Relaxed crystal structures

Ba2SrY2Cu2PtO10 (C2/m), relaxed in r2SCAN+U:
{"group": "C2/m", "cell": {"a": 12.445, "b": 5.74, "c": 7.333, "beta": 105.52}, "sites": [["Ba", "4i", 0.1499, 0, 0.5276], ["Sr", "2a", 0, 0, 0], ["Y", "4i", 0.3097, 0, 0.1254], ["Cu", "4i", 0.4138, 0, 0.8027], ["Pt", "2d", 0, 0.5, 0.5], ["O", "4i", 0.3335, 0, 0.4531], ["O", "8j", 0.0191, 0.2751, 0.7211], ["O", "8j", 0.1756, 0.2634, 0.1203]]}

BaCu6O4 (Pnna), relaxed in r2SCAN+U:
{"group": "Pnna", "cell": {"a": 6.715, "b": 11.609, "c": 8.559}, "sites": [["Ba", "4c", 0.25, 0, 0.1364], ["Cu", "4b", 0, 0, 0.5], ["Cu", "4d", 0.5028, 0.25, 0.25], ["Cu", "8e", 0.0403, 0.2314, 0.4617], ["Cu", "8e", 0.7859, 0.121, 0.2265], ["O", "8e", 0.0603, 0.1397, 0.9069], ["O", "8e", 1.0217, 0.1026, 0.3367]]}

BaCu14O8 (F222), relaxed in r2SCAN+U:
{"group": "F222", "cell": {"a": 12.664, "b": 10.969, "c": 9.425}, "sites": [["Ba", "4a", 0, 0, 0], ["Cu", "8f", 0, 0.367, 0], ["Cu", "16k", 0.2573, 0.1287, -0.0316], ["Cu", "16k", 0.1434, 0.0091, 0.288], ["Cu", "8j", 0.1323, 0.25, 0.25], ["Cu", "8j", 0.8625, 0.25, 0.25], ["O", "16k", 0.1381, 0.8918, 0.1462], ["O", "16k", 0.1286, 0.8545, 0.5953]]}

BaCu14O8 (P3121), relaxed in r2SCAN+U:
{"group": "P3_121", "cell": {"a": 11.827, "c": 8}, "sites": [["Ba", "3a", 0.5699, 0, "1/3"], ["Cu", "3a", 0.1639, 0, "1/3"], ["Cu", "3a", 0.9124, 0, "1/3"], ["Cu", "6c", 0.1571, 0.2435, 0.3556], ["Cu", "6c", 0.4104, 0.2437, 0.358], ["Cu", "6c", 0.6766, 0.2924, 0.3396], ["Cu", "6c", 0.9206, 0.2559, 0.3261], ["Cu", "6c", 0.1676, 0.4944, 0.3417], ["Cu", "6c", 0.9142, 0.5088, 0.2838], ["O", "6c", 0.1625, -0.0139, 0.5667], ["O", "6c", 0.6714, -0.0026, 0.6105], ["O", "6c", 0.1731, 0.5107, 0.5736], ["O", "6c", 0.6683, 0.5015, 0.5608]]}

BaCu10O6 (P42212), relaxed in r2SCAN+U:
{"group": "P4_22_12", "cell": {"a": 8.318, "c": 14.27}, "sites": [["Ba", "4d", 0, 0.5, 0.1777], ["Cu", "4f", 0.6148, 0.6148, 0.5], ["Cu", "4f", 0.8763, 0.8763, 0.5], ["Cu", "8g", 0.1422, 0.3667, 0.9792], ["Cu", "8g", 0.1258, 0.1017, 0.1833], ["Cu", "8g", 0.391, 0.3785, 0.1463], ["Cu", "8g", 0.3548, 0.835, 0.1414], ["O", "8g", 0.2352, -0.0014, 0.0867], ["O", "8g", 0.2451, 0.4895, 0.0708], ["O", "8g", 0.0217, 0.2297, 0.2693]]}

BaSrCu12O8 (P3121), relaxed in r2SCAN+U:
{"group": "P3_121", "cell": {"a": 12.42, "c": 7.601}, "sites": [["Ba", "3a", 0.5528, 0, "1/3"], ["Sr", "3b", 0.2865, 0, "5/6"], ["Cu", "3a", 0.1542, 0, "1/3"], ["Cu", "3a", 0.9339, 0, "1/3"], ["Cu", "6c", 0.1746, 0.2388, 0.3664], ["Cu", "6c", 0.4174, 0.2548, 0.3406], ["Cu", "6c", 0.6788, 0.2828, 0.2918], ["Cu", "6c", 0.1913, 0.5207, 0.3755], ["Cu", "6c", 0.9049, 0.5047, 0.2716], ["O", "6c", 0.1635, 1.0049, 0.5818], ["O", "6c", 0.6607, 0.9944, 0.6137], ["O", "6c", 0.1848, 0.5166, 0.6197], ["O", "6c", 0.6619, 0.4986, 0.5336]]}

BaCu14O8 (P3121), relaxed in r2SCANh:
{"group": "P3_121", "cell": {"a": 11.918, "c": 7.834}, "sites": [["Ba", "3a", 0.5633, 0, "1/3"], ["Cu", "3a", 0.1657, 0, "1/3"], ["Cu", "3a", 0.9098, 0, "1/3"], ["Cu", "6c", 0.1568, 0.2432, 0.3516], ["Cu", "6c", 0.4126, 0.2461, 0.354], ["Cu", "6c", 0.6807, 0.2889, 0.3405], ["Cu", "6c", 0.9181, 0.2536, 0.3289], ["Cu", "6c", 0.1709, 0.4977, 0.3398], ["Cu", "6c", 0.915, 0.5102, 0.2863], ["O", "6c", 0.1628, -0.0126, 0.5705], ["O", "6c", 0.6725, -0.0024, 0.6121], ["O", "6c", 0.1805, 0.5145, 0.5746], ["O", "6c", 0.6645, 0.5023, 0.5655]]}

BaCu14O8 (Pban), relaxed in r2SCAN+U:
{"group": "Pban", "origin": 1, "cell": {"a": 5.711, "b": 8.798, "c": 13.11}, "sites": [["Ba", "2a", 0, 0, 0], ["Cu", "4h", 0.2503, 0, 0.5], ["Cu", "8m", 0.9943, 0.2628, 0.1722], ["Cu", "8m", 0.75, 0.0044, 0.2648], ["Cu", "8m", -0.0001, 0.7496, 0.3836], ["O", "8m", 0.7579, 0.122, 0.1474], ["O", "8m", 0.7503, 0.8843, 0.3823]]}

BaCu14O8 (C2/c), relaxed in r2SCAN+U:
{"group": "C2/c", "cell": {"a": 12.976, "b": 17.692, "c": 5.7, "beta": 90.22}, "sites": [["Ba", "4e", 0, 0.1175, 0.25], ["Cu", "8f", 0.1757, 0.9924, 0.2289], ["Cu", "8f", 0.1497, 0.2599, 0.2634], ["Cu", "8f", 0.136, 0.2517, 0.7396], ["Cu", "8f", 0.1148, 0.5001, 0.2521], ["Cu", "8f", 0.0015, 0.3743, -0.0012], ["Cu", "8f", 0.2652, 0.1211, -0.0003], ["Cu", "8f", 0.2616, 0.1281, 0.4991], ["O", "8f", 0.1475, 0.0628, -0.0051], ["O", "8f", 0.14, 0.1851, 0.4926], ["O", "8f", 0.1204, 0.3157, 0.9949], ["O", "8f", 0.118, 0.432, 0.5018]]}
